Relaxed structures from a DFT study of the reaction O-SiH(NMe2)2* + H → O-Si(NMe2)2* + H2 (hydrogen abstraction by a radical; following O-H* + SiH(NMe2)3 → O-SiH(NMe2)2* + HNMe2; the grafted Si is bonded to one O of the surface) on α-cristobalite SiO2(101) with 4.9 single silanols per nm²

They can include metastable forms and reference structures, such as a clean host or a free molecule. Learned potentials proposed many of the starting structures, and made any amorphous part.

A slab (C4H28N2O64Si33), relaxed in r2SCAN+rVV10 with the first 40 atoms held:
131
Lattice="12.8567 0 0 -2.0524 12.6918 0 0 0 25" pbc="T T F"
H 7.08 2.814 6
H 3.353 5.987 6
H -0.375 9.16 6
H 8.755 12.333 6
H 1.73 0.184 6.474
H 10.859 3.357 6.474
H 7.132 6.53 6.474
H 3.405 9.703 6.474
O 5.86 1.102 7.332
O 2.133 4.275 7.332
O 11.262 7.448 7.332
O 7.535 10.621 7.332
Si 6.589 2.542 7.355
Si 2.862 5.715 7.355
Si -0.866 8.888 7.355
Si 8.264 12.061 7.355
Si 2.254 0.295 7.843
O 9.267 0.518 7.774
Si 11.383 3.467 7.843
O 5.539 3.691 7.774
Si 7.656 6.64 7.843
O 1.812 6.864 7.774
Si 3.929 9.813 7.843
O 10.941 10.037 7.774
O 0 2.816 7.898
O 9.129 5.989 7.898
O 5.402 9.162 7.898
O 1.675 12.335 7.898
Si 5.232 0.017 8.345
O 2.383 1.84 8.29
Si 1.505 3.19 8.345
O 11.512 5.013 8.29
Si 10.634 6.363 8.345
O 7.785 8.186 8.29
Si 6.907 9.536 8.345
O 4.058 11.358 8.29
O 7.806 2.577 8.414
O 4.078 5.75 8.414
O 0.351 8.923 8.414
O 9.481 12.096 8.414
Si 10.775 11.238 8.847
Si 9.109 1.721 8.852
O 10.408 2.679 8.863
Si 5.376 4.891 8.859
O 6.681 5.845 8.864
Si 1.649 8.065 8.854
O 2.954 9.018 8.865
O -0.774 12.187 8.866
O 5.238 0.647 9.839
O 1.526 3.854 9.807
O 10.67 7.003 9.824
O 6.951 10.159 9.828
O 10.526 10.655 10.331
O 8.945 1.152 10.355
O 5.182 4.331 10.366
O 1.448 7.504 10.358
O 0.143 2.131 11.22
O 9.215 5.321 11.217
O 5.504 8.473 11.237
O 1.783 11.637 11.231
Si 4.616 0.369 11.306
Si 0.887 3.571 11.253
Si 9.999 6.737 11.259
Si 6.283 9.896 11.266
O -0.166 4.745 11.61
O 8.977 7.936 11.602
O 5.264 11.101 11.587
O 3.591 1.547 11.721
Si 11.046 10.836 11.849
Si 9.426 1.358 11.89
Si 5.658 4.508 11.907
Si 1.922 7.685 11.895
O -0.343 10.182 11.994
O 10.906 0.768 12.143
O 7.143 3.918 12.124
O 3.402 7.086 12.115
O -1.655 12.394 12.244
O 9.523 2.923 12.283
O 2.072 3.625 12.34
O 5.762 6.071 12.319
O 2.022 9.238 12.329
Si 1.178 10.614 12.328
O 5.792 0.349 12.417
Si 12.464 1.108 12.367
Si 8.687 4.298 12.365
O 11.154 6.748 12.393
Si 4.944 7.459 12.377
O 7.436 9.911 12.401
Si -0.387 5.875 12.748
O 8.377 0.561 12.82
Si 3.338 2.726 12.812
O 0.886 6.87 12.838
Si 8.758 9.052 12.757
O 10.025 10.057 12.837
Si 5.089 12.212 12.758
O 4.64 3.694 12.864
O -0.128 1.796 13.821
O 8.903 5.016 13.818
O 5.118 8.185 13.832
O 1.292 11.354 13.755
H 0.807 1.866 14.084
O 2.854 2.166 14.243
H 9.803 4.96 14.169
O -0.734 5.164 14.174
H 6.014 8.185 14.194
O 8.453 8.319 14.178
H 4.857 10.512 14.177
O 4.973 11.47 14.194
H -0.377 4.281 14.32
H 8.712 7.392 14.252
H 3.124 1.347 14.757
H -0.961 11.801 14.957
H -0.562 8.245 15.246
Si 0.454 11.439 15.164
H 3.174 12.383 15.318
H 1.908 8.482 15.458
H 11.264 9.605 15.718
N 3.256 0.108 15.945
C -0.686 9.058 15.975
N 0.465 9.947 15.977
C 4.705 0.144 16.158
H 5.037 1.184 16.248
C 1.721 9.254 16.217
H 2.558 9.953 16.195
H 1.454 0.652 16.891
H -0.825 8.605 16.963
C 2.529 0.674 17.081
H 2.942 12.312 17.077
H 2.827 1.716 17.225
H 1.714 8.766 17.198
H 2.728 0.125 18.009

A slab (C4H28N2O64Si33), relaxed in r2SCAN+rVV10 with the first 40 atoms held:
131
Lattice="12.8567 0 0 -2.0524 12.6918 0 0 0 25" pbc="T T F"
H 7.08 2.814 6
H 3.353 5.987 6
H -0.375 9.16 6
H 8.755 12.333 6
H 1.73 0.184 6.474
H 10.859 3.357 6.474
H 7.132 6.53 6.474
H 3.405 9.703 6.474
O 5.86 1.102 7.332
O 2.133 4.275 7.332
O 11.262 7.448 7.332
O 7.535 10.621 7.332
Si 6.589 2.542 7.355
Si 2.862 5.715 7.355
Si -0.866 8.888 7.355
Si 8.264 12.061 7.355
Si 2.254 0.295 7.843
O 9.267 0.518 7.774
Si 11.383 3.467 7.843
O 5.539 3.691 7.774
Si 7.656 6.64 7.843
O 1.812 6.864 7.774
Si 3.929 9.813 7.843
O 10.941 10.037 7.774
O 0 2.816 7.898
O 9.129 5.989 7.898
O 5.402 9.162 7.898
O 1.675 12.335 7.898
Si 5.232 0.017 8.345
O 2.383 1.84 8.29
Si 1.505 3.19 8.345
O 11.512 5.013 8.29
Si 10.634 6.363 8.345
O 7.785 8.186 8.29
Si 6.907 9.536 8.345
O 4.058 11.358 8.29
O 7.806 2.577 8.414
O 4.078 5.75 8.414
O 0.351 8.923 8.414
O 9.481 12.096 8.414
Si 10.775 11.238 8.848
Si 9.109 1.721 8.852
O 10.408 2.679 8.863
Si 5.376 4.891 8.859
O 6.68 5.845 8.864
Si 1.65 8.065 8.853
O 2.953 9.019 8.865
O -0.773 12.186 8.866
O 5.239 0.646 9.839
O 1.522 3.852 9.808
O 10.671 7.004 9.823
O 6.95 10.162 9.826
O 10.519 10.663 10.335
O 8.951 1.152 10.356
O 5.182 4.331 10.366
O 1.454 7.499 10.356
O 0.147 2.128 11.231
O 9.212 5.322 11.212
O 5.496 8.48 11.233
O 1.774 11.648 11.234
Si 4.612 0.377 11.306
Si 0.886 3.572 11.256
Si 9.996 6.738 11.257
Si 6.279 9.9 11.262
O -0.169 4.746 11.611
O 8.972 7.937 11.596
O 5.263 11.109 11.582
O 3.591 1.56 11.714
Si 9.427 1.361 11.892
Si 5.656 4.512 11.907
Si 1.922 7.686 11.895
Si 11.04 10.835 11.854
O -0.348 10.181 11.982
O 7.141 3.921 12.125
O 3.401 7.092 12.13
O 10.907 0.773 12.155
O 9.522 2.927 12.282
O 2.073 3.635 12.339
O 5.763 6.076 12.314
O 2.022 9.244 12.314
Si 1.17 10.614 12.322
O -1.66 12.389 12.265
O 5.787 0.355 12.419
Si 12.466 1.108 12.38
Si 8.685 4.301 12.363
O 11.149 6.746 12.393
Si 4.946 7.464 12.378
O 7.431 9.916 12.398
Si -0.39 5.877 12.748
O 8.373 0.566 12.819
Si 3.337 2.732 12.813
O 0.882 6.874 12.835
Si 8.749 9.05 12.753
O 10.02 10.048 12.837
Si 5.085 12.217 12.755
O 4.639 3.702 12.866
O -0.12 1.798 13.833
O 8.904 5.022 13.815
O 5.14 8.192 13.831
O 1.284 11.345 13.754
H 0.818 1.879 14.083
O 2.853 2.165 14.238
H 9.805 4.967 14.164
O -0.731 5.166 14.175
H 8.702 7.388 14.247
H 6.04 8.171 14.185
O 8.424 8.308 14.166
H 4.943 10.506 14.173
O 4.955 11.47 14.188
H -0.38 4.279 14.315
H 3.121 1.339 14.76
H -0.916 11.616 15.139
H 2.727 9.642 15.168
Si 0.542 11.382 15.208
H 3.19 12.392 15.353
H 1.864 8.135 15.481
N 3.258 0.144 15.919
C 2.046 9.148 15.861
N 0.799 9.887 15.969
C 4.7 0.143 16.187
H 5.052 1.172 16.316
H -0.392 8.241 16.506
H 1.439 0.699 16.826
H 2.548 9.06 16.833
C -0.175 9.262 16.842
H -1.11 9.825 16.836
C 2.509 0.712 17.041
H 2.891 12.275 17.099
H 2.812 1.752 17.194
H 0.185 9.205 17.877
H 2.685 0.164 17.976

A slab (C4H28N2O64Si33), relaxed in r2SCAN+rVV10 with the first 40 atoms held:
131
Lattice="12.8567 0 0 -2.0524 12.6918 0 0 0 25" pbc="T T F"
H 7.08 2.814 6
H 3.353 5.987 6
H -0.375 9.16 6
H 8.755 12.333 6
H 1.73 0.184 6.474
H 10.859 3.357 6.474
H 7.132 6.53 6.474
H 3.405 9.703 6.474
O 5.86 1.102 7.332
O 2.133 4.275 7.332
O 11.262 7.448 7.332
O 7.535 10.621 7.332
Si 6.589 2.542 7.355
Si 2.862 5.715 7.355
Si -0.866 8.888 7.355
Si 8.264 12.061 7.355
Si 2.254 0.294 7.843
O 9.266 0.518 7.774
Si 11.383 3.467 7.843
O 5.539 3.691 7.774
Si 7.656 6.64 7.843
O 1.812 6.864 7.774
Si 3.929 9.813 7.843
O 10.942 10.037 7.774
O 0 2.816 7.898
O 9.129 5.989 7.898
O 5.402 9.162 7.898
O 1.675 12.335 7.898
Si 5.232 0.017 8.345
O 2.383 1.84 8.29
Si 1.505 3.19 8.345
O 11.512 5.013 8.29
Si 10.634 6.363 8.345
O 7.785 8.186 8.29
Si 6.907 9.536 8.345
O 4.058 11.358 8.29
O 7.806 2.577 8.414
O 4.078 5.75 8.414
O 0.351 8.923 8.414
O 9.48 12.096 8.414
Si 9.107 1.721 8.85
O 10.408 2.677 8.863
Si 5.377 4.889 8.854
O 6.678 5.847 8.864
Si 1.651 8.068 8.859
O 2.956 9.018 8.863
Si 10.776 11.238 8.85
O -0.775 12.19 8.865
O 5.273 0.652 9.824
O 1.53 3.829 9.826
O 10.664 7.008 9.821
O 6.912 10.159 9.834
O 5.182 4.293 10.343
O 10.539 10.67 10.342
O 8.932 1.155 10.353
O 1.459 7.539 10.377
O 0.071 2.166 11.24
O 9.166 5.363 11.213
O 1.755 11.662 11.208
Si 4.586 0.389 11.254
Si 0.863 3.58 11.268
Si 9.975 6.766 11.252
O 5.464 8.534 11.314
Si 6.257 9.946 11.292
O 3.557 1.597 11.562
O -0.147 4.793 11.605
O 8.968 7.983 11.581
O 5.264 11.177 11.614
Si 9.4 1.391 11.885
Si 5.643 4.505 11.882
Si 1.913 7.734 11.923
Si 11.048 10.866 11.866
O -0.337 10.239 12.031
O 7.125 3.917 12.138
O 10.862 0.77 12.163
O 9.524 2.961 12.246
O 5.74 6.074 12.235
O 3.378 7.112 12.168
O -1.68 12.429 12.256
O 5.73 0.419 12.399
Si 12.416 1.125 12.38
O 2.021 3.58 12.399
Si 8.666 4.323 12.359
O 11.125 6.76 12.39
Si 4.933 7.459 12.412
O 2.018 9.288 12.366
O 7.434 9.966 12.404
Si 1.182 10.675 12.37
Si 3.338 2.695 12.733
Si -0.401 5.914 12.747
Si 8.747 9.088 12.746
O 8.329 0.64 12.831
O 4.604 3.7 12.83
O 0.853 6.928 12.849
O 10.019 10.084 12.842
Si 5.033 12.301 12.756
O -0.191 1.803 13.844
O 8.893 5.026 13.816
O 1.281 11.48 13.77
O 5.137 8.045 13.911
H 3.226 0.966 14.13
O 3.014 1.912 14.127
H 0.725 1.774 14.157
H 9.8 4.985 14.152
O -0.749 5.184 14.164
H 8.689 7.412 14.229
H 6.036 8.252 14.193
O 8.428 8.338 14.156
O 4.858 11.569 14.174
H -0.388 4.302 14.305
H 1.945 11.237 14.486
H 3.464 9.023 15.175
H 7.075 11.012 15.179
H 1.726 9.12 15.514
Si 4.363 11.633 15.723
C 2.719 9.423 15.862
N 2.803 10.887 15.911
H 6.17 0.36 16.086
C 6.953 10.741 16.227
H 7.339 9.724 16.356
H 0.815 11.229 16.506
N 5.554 10.806 16.608
H 7.572 11.415 16.834
C 1.83 11.462 16.84
H 2.883 8.978 16.851
H 1.937 12.547 16.876
H 1.949 11.065 17.856
C 5.32 10.424 17.985
H 5.628 9.385 18.157
H 4.26 10.502 18.235
H 5.877 11.058 18.688

A slab (C4H28N2O64Si33), relaxed in r2SCAN+rVV10 with the first 40 atoms held:
131
Lattice="12.8567 0 0 -2.0524 12.6918 0 0 0 25" pbc="T T F"
H 7.08 2.814 6
H 3.353 5.987 6
H -0.375 9.16 6
H 8.755 12.333 6
H 1.73 0.184 6.474
H 10.859 3.357 6.474
H 7.132 6.53 6.474
H 3.405 9.703 6.474
O 5.86 1.102 7.332
O 2.133 4.275 7.332
O 11.262 7.448 7.332
O 7.535 10.621 7.332
Si 6.589 2.542 7.355
Si 2.862 5.715 7.355
Si -0.866 8.888 7.355
Si 8.264 12.061 7.355
Si 2.254 0.295 7.843
O 9.267 0.518 7.774
Si 11.383 3.467 7.843
O 5.539 3.691 7.774
Si 7.656 6.64 7.843
O 1.812 6.864 7.774
Si 3.929 9.813 7.843
O 10.941 10.037 7.774
O 0 2.816 7.898
O 9.129 5.989 7.898
O 5.402 9.162 7.898
O 1.675 12.335 7.898
Si 5.232 0.017 8.345
O 2.383 1.84 8.29
Si 1.505 3.19 8.345
O 11.512 5.013 8.29
Si 10.634 6.363 8.345
O 7.785 8.186 8.29
Si 6.907 9.536 8.345
O 4.058 11.358 8.29
O 7.806 2.577 8.414
O 4.078 5.75 8.414
O 0.351 8.923 8.414
O 9.481 12.096 8.414
Si 9.107 1.721 8.848
O 10.407 2.678 8.863
Si 5.376 4.888 8.855
O 6.678 5.845 8.864
Si 1.651 8.068 8.862
O 2.957 9.018 8.862
Si 10.776 11.238 8.851
O -0.775 12.19 8.865
O 5.281 0.656 9.82
O 1.532 3.831 9.824
O 10.658 7 9.826
O 6.906 10.16 9.833
O 8.93 1.149 10.346
O 5.181 4.288 10.345
O 10.539 10.673 10.344
O 1.463 7.552 10.385
Si 4.591 0.377 11.245
O 0.069 2.167 11.232
O 9.157 5.365 11.23
O 1.77 11.646 11.188
Si 0.864 3.579 11.264
Si 9.974 6.764 11.261
O 5.487 8.513 11.315
Si 6.263 9.935 11.294
O 3.553 1.579 11.55
O -0.142 4.795 11.604
O 8.975 7.985 11.595
O 5.257 11.151 11.634
Si 9.401 1.385 11.876
Si 5.638 4.487 11.887
Si 1.912 7.748 11.934
Si 11.052 10.87 11.866
O -0.332 10.246 12.026
O 10.863 0.765 12.15
O 7.121 3.902 12.144
O 9.526 2.955 12.235
O 3.38 7.129 12.18
O 5.725 6.052 12.252
O -1.676 12.434 12.256
O 5.736 0.407 12.388
Si 12.414 1.127 12.373
O 2.024 3.57 12.394
Si 8.663 4.312 12.365
O 11.126 6.753 12.398
Si 4.939 7.452 12.42
O 2.011 9.297 12.391
O 7.445 9.975 12.397
Si 1.182 10.691 12.374
Si 3.331 2.671 12.725
O 8.329 0.637 12.822
O 4.606 3.666 12.834
Si -0.395 5.91 12.751
Si 8.752 9.098 12.753
O 10.03 10.086 12.847
Si 5.039 12.291 12.76
O 0.854 6.93 12.853
O 1.269 11.536 13.747
O -0.2 1.815 13.835
O 8.886 4.989 13.834
O 5.162 8.043 13.914
H 3.152 0.909 14.068
O 3.004 1.869 14.108
H 0.711 1.774 14.158
H 9.796 4.96 14.162
O -0.733 5.171 14.165
H 6.071 8.219 14.188
O 8.409 8.363 14.165
O 4.857 11.598 14.197
H -0.393 4.277 14.283
H 8.723 7.46 14.283
H 1.945 11.352 14.5
H 5.889 1.527 14.552
H 3.431 9.211 15.002
H 6.961 2.53 15.533
H 1.736 9.251 15.513
C 6.153 1.789 15.576
C 2.748 9.579 15.767
N 2.794 11.05 15.828
Si 4.423 11.718 15.759
H 5.275 2.269 16.027
N 6.569 0.618 16.328
H 5.311 10.873 16.589
H 3.025 9.128 16.727
H 0.886 11.251 16.683
C 1.915 11.562 16.884
H 1.949 12.651 16.903
C 6.914 0.915 17.704
H 7.707 1.671 17.746
H 2.195 11.184 17.876
H 7.275 0.019 18.212
H 6.053 1.303 18.265

A slab (C4H27N2O64Si33, net moment 1 μB), relaxed in r2SCAN+rVV10 with the first 40 atoms held:
130
Lattice="12.8567 0 0 -2.0524 12.6918 0 0 0 25" pbc="T T F"
H 7.08 2.814 6
H 3.353 5.987 6
H -0.375 9.16 6
H 8.755 12.333 6
H 1.73 0.184 6.474
H 10.859 3.357 6.474
H 7.132 6.53 6.474
H 3.405 9.703 6.474
O 5.86 1.102 7.332
O 2.133 4.275 7.332
O 11.262 7.448 7.332
O 7.535 10.621 7.332
Si 6.589 2.542 7.355
Si 2.862 5.715 7.355
Si -0.866 8.888 7.355
Si 8.264 12.061 7.355
Si 2.254 0.295 7.843
O 9.267 0.518 7.774
Si 11.383 3.467 7.843
O 5.539 3.691 7.774
Si 7.656 6.64 7.843
O 1.812 6.864 7.774
Si 3.929 9.813 7.843
O 10.941 10.037 7.774
O 0 2.816 7.898
O 9.129 5.989 7.898
O 5.402 9.162 7.898
O 1.675 12.335 7.898
Si 5.232 0.017 8.345
O 2.383 1.84 8.29
Si 1.505 3.19 8.345
O 11.512 5.013 8.29
Si 10.634 6.363 8.345
O 7.785 8.186 8.29
Si 6.907 9.536 8.345
O 4.058 11.358 8.29
O 7.806 2.577 8.414
O 4.078 5.75 8.414
O 0.351 8.923 8.414
O 9.481 12.096 8.414
Si 1.65 8.063 8.848
Si 9.104 1.718 8.859
O 10.407 2.674 8.863
Si 5.379 4.891 8.851
O 6.679 5.85 8.862
O 2.951 9.022 8.864
Si 10.785 11.238 8.856
O -0.776 12.2 8.862
O 5.222 0.717 9.787
O 1.524 3.831 9.826
O 10.65 7.009 9.823
O 6.887 10.185 9.825
O 5.198 4.305 10.344
O 1.458 7.46 10.334
O 8.919 1.155 10.368
O 10.653 10.655 10.361
Si 4.544 0.528 11.227
O 0.006 2.238 11.256
Si 0.833 3.631 11.265
O 9.158 5.396 11.258
Si 9.964 6.802 11.263
O 5.437 8.596 11.326
Si 6.237 10.002 11.291
O 1.733 11.786 11.251
O 3.522 1.728 11.552
O -0.159 4.871 11.568
O 8.97 8.034 11.579
O 5.233 11.226 11.626
Si 9.372 1.391 11.909
Si 5.649 4.56 11.879
Si 1.929 7.717 11.861
Si -1.759 10.916 11.902
O 3.387 7.095 12.146
O 2.064 9.298 12.144
O 10.838 0.786 12.193
O 7.114 3.95 12.175
O 5.779 6.136 12.194
O -0.279 10.362 12.245
O -1.686 12.496 12.215
O 5.75 0.613 12.294
O 9.491 2.965 12.252
Si 12.389 1.173 12.389
O 1.966 3.643 12.421
Si 8.659 4.341 12.39
O 11.119 6.82 12.398
Si 4.929 7.492 12.405
O 7.435 10.033 12.379
Si 1.296 10.695 12.369
Si -0.401 5.971 12.733
Si 8.746 9.153 12.733
Si 4.951 12.377 12.731
Si 3.312 2.803 12.758
O 4.578 3.813 12.832
O 0.854 6.99 12.832
O 10.032 10.133 12.836
O 8.31 0.629 12.876
O 1.75 11.286 13.804
O -0.196 1.822 13.86
O 8.903 5.011 13.858
O 5.104 8.06 13.913
O -0.733 5.23 14.146
O 8.398 8.426 14.148
O 4.463 11.711 14.123
H 0.72 1.767 14.17
O 3.02 2.061 14.161
H 9.816 4.983 14.176
H 6.002 8.267 14.202
H -0.319 4.375 14.308
H 8.733 7.533 14.285
H 3.672 1.406 14.539
Si 2.99 11.549 14.841
H -0.869 12.085 14.894
H 6.49 1.406 15.069
H 1.453 9.121 15.083
H 2.936 8.208 15.42
N 4.71 0.394 15.59
C 2.28 9.008 15.783
C 5.776 1.353 15.889
N 2.999 10.261 15.932
H 5.342 2.348 16.021
H 0.847 12.37 16.402
H 4.814 9.439 16.647
C 3.721 0.345 16.673
H 1.862 8.698 16.747
H 6.319 1.097 16.807
H 3.306 1.343 16.838
C 4.066 10.197 16.913
H 4.581 11.158 16.988
H 2.106 12.679 17.613
H 3.669 9.95 17.905

A slab (C4H27N2O64Si33, net moment 1 μB), relaxed in r2SCAN+rVV10 with the first 40 atoms held:
130
Lattice="12.8567 0 0 -2.0524 12.6918 0 0 0 25" pbc="T T F"
H 7.08 2.814 6
H 3.353 5.987 6
H -0.375 9.16 6
H 8.755 12.333 6
H 1.73 0.184 6.474
H 10.859 3.357 6.474
H 7.132 6.53 6.474
H 3.405 9.703 6.474
O 5.86 1.102 7.332
O 2.133 4.275 7.332
O 11.262 7.448 7.332
O 7.535 10.621 7.332
Si 6.589 2.542 7.355
Si 2.862 5.715 7.355
Si -0.866 8.888 7.355
Si 8.264 12.061 7.355
Si 2.254 0.295 7.843
O 9.267 0.518 7.774
Si 11.383 3.467 7.843
O 5.539 3.691 7.774
Si 7.656 6.64 7.843
O 1.812 6.864 7.774
Si 3.929 9.813 7.843
O 10.941 10.037 7.774
O 0 2.816 7.898
O 9.129 5.989 7.898
O 5.402 9.162 7.898
O 1.675 12.335 7.898
Si 5.232 0.017 8.345
O 2.383 1.84 8.29
Si 1.505 3.19 8.345
O 11.512 5.013 8.29
Si 10.634 6.363 8.345
O 7.785 8.186 8.29
Si 6.907 9.536 8.345
O 4.058 11.358 8.29
O 7.806 2.577 8.414
O 4.078 5.75 8.414
O 0.351 8.923 8.414
O 9.481 12.096 8.414
Si 1.651 8.063 8.848
Si 9.104 1.718 8.858
O 10.407 2.674 8.864
Si 5.379 4.891 8.851
O 6.679 5.85 8.862
O 2.951 9.022 8.864
Si 10.786 11.238 8.855
O -0.776 12.2 8.863
O 5.221 0.718 9.787
O 1.523 3.831 9.826
O 10.649 7.009 9.823
O 6.887 10.185 9.825
O 5.199 4.304 10.345
O 1.459 7.46 10.334
O 8.919 1.154 10.367
O 10.655 10.656 10.361
Si 4.541 0.531 11.226
O -0.001 2.246 11.259
Si 0.83 3.636 11.264
O 9.153 5.402 11.26
Si 9.962 6.806 11.263
O 5.434 8.6 11.328
Si 6.236 10.004 11.291
O 1.73 11.79 11.251
O 3.52 1.732 11.551
O -0.159 4.879 11.564
O 8.97 8.041 11.577
O 5.232 11.23 11.622
Si 9.37 1.394 11.908
Si 5.647 4.562 11.88
Si 1.928 7.72 11.862
Si -1.759 10.921 11.901
O 2.061 9.302 12.142
O 10.836 0.789 12.196
O 9.49 2.968 12.247
O 7.111 3.953 12.18
O 5.776 6.138 12.192
O 3.384 7.099 12.15
O -1.687 12.502 12.21
O 5.747 0.615 12.293
O -0.28 10.368 12.252
Si 12.387 1.177 12.389
O 1.963 3.648 12.421
Si 8.658 4.344 12.392
O 11.116 6.823 12.399
Si 4.927 7.495 12.406
O 7.433 10.036 12.38
Si 1.296 10.7 12.37
Si -0.403 5.976 12.731
Si 8.745 9.159 12.733
Si 4.95 12.379 12.729
Si 3.308 2.806 12.758
O 4.574 3.816 12.832
O 0.851 6.996 12.833
O 10.03 10.141 12.836
O 8.307 0.634 12.874
O 1.754 11.29 13.804
O -0.197 1.823 13.862
O 8.905 5.008 13.861
O 5.106 8.06 13.915
O -0.734 5.231 14.143
O 8.398 8.431 14.147
O 4.464 11.712 14.12
H 0.718 1.768 14.172
O 3.013 2.063 14.159
H 9.82 4.983 14.175
H 6.004 8.267 14.202
H -0.318 4.378 14.305
H 8.74 7.542 14.287
H 3.662 1.406 14.538
Si 2.991 11.56 14.843
H -0.818 12.084 14.871
H 6.452 1.456 14.977
H 1.468 9.124 15.083
H 2.954 8.225 15.443
N 4.72 0.41 15.585
C 5.78 1.39 15.83
C 2.287 9.022 15.793
N 2.993 10.282 15.944
H 5.333 2.377 15.98
H 0.909 12.357 16.481
C 3.764 0.373 16.697
H 6.373 1.148 16.722
H 4.806 9.479 16.687
H 3.319 1.362 16.835
H 1.86 8.715 16.755
C 4.049 10.233 16.939
H 4.555 11.199 17.013
H 4.242 0.072 17.637
H 3.641 9.99 17.927

A slab (C4H27N2O64Si33, net moment 1 μB), relaxed in r2SCAN+rVV10 with the first 40 atoms held:
130
Lattice="12.8567 0 0 -2.0524 12.6918 0 0 0 25" pbc="T T F"
H 7.08 2.814 6
H 3.353 5.987 6
H -0.375 9.16 6
H 8.755 12.333 6
H 1.73 0.184 6.474
H 10.859 3.357 6.474
H 7.132 6.53 6.474
H 3.405 9.703 6.474
O 5.86 1.102 7.332
O 2.133 4.275 7.332
O 11.262 7.448 7.332
O 7.535 10.621 7.332
Si 6.589 2.542 7.355
Si 2.862 5.715 7.355
Si -0.866 8.888 7.355
Si 8.264 12.061 7.355
Si 2.254 0.295 7.843
O 9.267 0.518 7.774
Si 11.383 3.467 7.843
O 5.539 3.691 7.774
Si 7.656 6.64 7.843
O 1.812 6.864 7.774
Si 3.929 9.813 7.843
O 10.941 10.037 7.774
O 0 2.816 7.898
O 9.129 5.989 7.898
O 5.402 9.162 7.898
O 1.675 12.335 7.898
Si 5.232 0.017 8.345
O 2.383 1.84 8.29
Si 1.505 3.19 8.345
O 11.512 5.013 8.29
Si 10.634 6.363 8.345
O 7.785 8.186 8.29
Si 6.907 9.536 8.345
O 4.058 11.358 8.29
O 7.806 2.577 8.414
O 4.078 5.75 8.414
O 0.351 8.923 8.414
O 9.481 12.096 8.414
Si 1.651 8.063 8.848
Si 9.104 1.718 8.859
O 10.407 2.674 8.863
Si 5.379 4.891 8.851
O 6.679 5.85 8.862
O 2.951 9.022 8.864
Si 10.785 11.238 8.855
O -0.776 12.2 8.862
O 5.222 0.718 9.787
O 1.523 3.83 9.827
O 10.649 7.01 9.822
O 6.886 10.185 9.825
O 5.199 4.305 10.345
O 1.459 7.46 10.334
O 8.921 1.154 10.368
O 10.652 10.653 10.36
Si 4.541 0.532 11.226
O 1.728 11.79 11.25
O 0 2.245 11.262
Si 0.832 3.635 11.266
O 9.154 5.401 11.258
Si 9.962 6.806 11.262
O 5.432 8.601 11.329
Si 6.235 10.006 11.291
O 3.52 1.734 11.549
O -0.157 4.879 11.566
O 8.969 8.039 11.576
O 5.233 11.232 11.624
Si 9.371 1.395 11.91
Si 5.649 4.564 11.88
Si 1.928 7.721 11.861
Si -1.761 10.918 11.9
O 3.384 7.098 12.15
O 2.063 9.303 12.14
O 10.836 0.789 12.2
O 9.491 2.969 12.247
O 7.112 3.954 12.179
O 5.776 6.14 12.191
O -0.281 10.363 12.245
O -1.687 12.498 12.207
O 5.746 0.616 12.294
Si 12.389 1.174 12.391
O 1.964 3.646 12.423
Si 8.659 4.345 12.39
O 11.116 6.823 12.398
Si 4.927 7.495 12.406
O 7.433 10.036 12.38
Si 1.293 10.698 12.367
Si -0.402 5.977 12.731
Si 8.744 9.157 12.732
Si 4.949 12.382 12.73
Si 3.311 2.806 12.758
O 4.576 3.817 12.832
O 0.851 6.998 12.833
O 10.029 10.138 12.836
O 8.307 0.636 12.875
O 1.746 11.289 13.802
O -0.191 1.814 13.865
O 8.906 5.012 13.859
O 5.104 8.059 13.916
O -0.735 5.236 14.144
O 8.397 8.428 14.146
O 4.464 11.715 14.122
H 0.728 1.765 14.168
O 3.021 2.061 14.159
H 9.821 4.985 14.173
H 6.002 8.267 14.202
H -0.31 4.388 14.314
H 8.736 7.537 14.284
H 3.673 1.405 14.537
Si 2.99 11.545 14.836
H -0.921 11.935 14.885
H 6.481 1.409 15.087
H 1.401 9.159 15.111
H 2.861 8.195 15.405
N 4.703 0.387 15.589
C 2.244 9.019 15.786
C 5.767 1.341 15.905
N 3.011 10.244 15.911
H 5.332 2.334 16.055
H 0.843 12.34 16.387
H 4.804 9.343 16.576
C 3.705 0.327 16.663
H 6.311 1.069 16.82
H 3.275 1.32 16.823
H 1.844 8.722 16.763
C 4.106 10.141 16.858
H 4.671 11.075 16.9
H 2.087 12.669 17.608
H 3.732 9.926 17.866
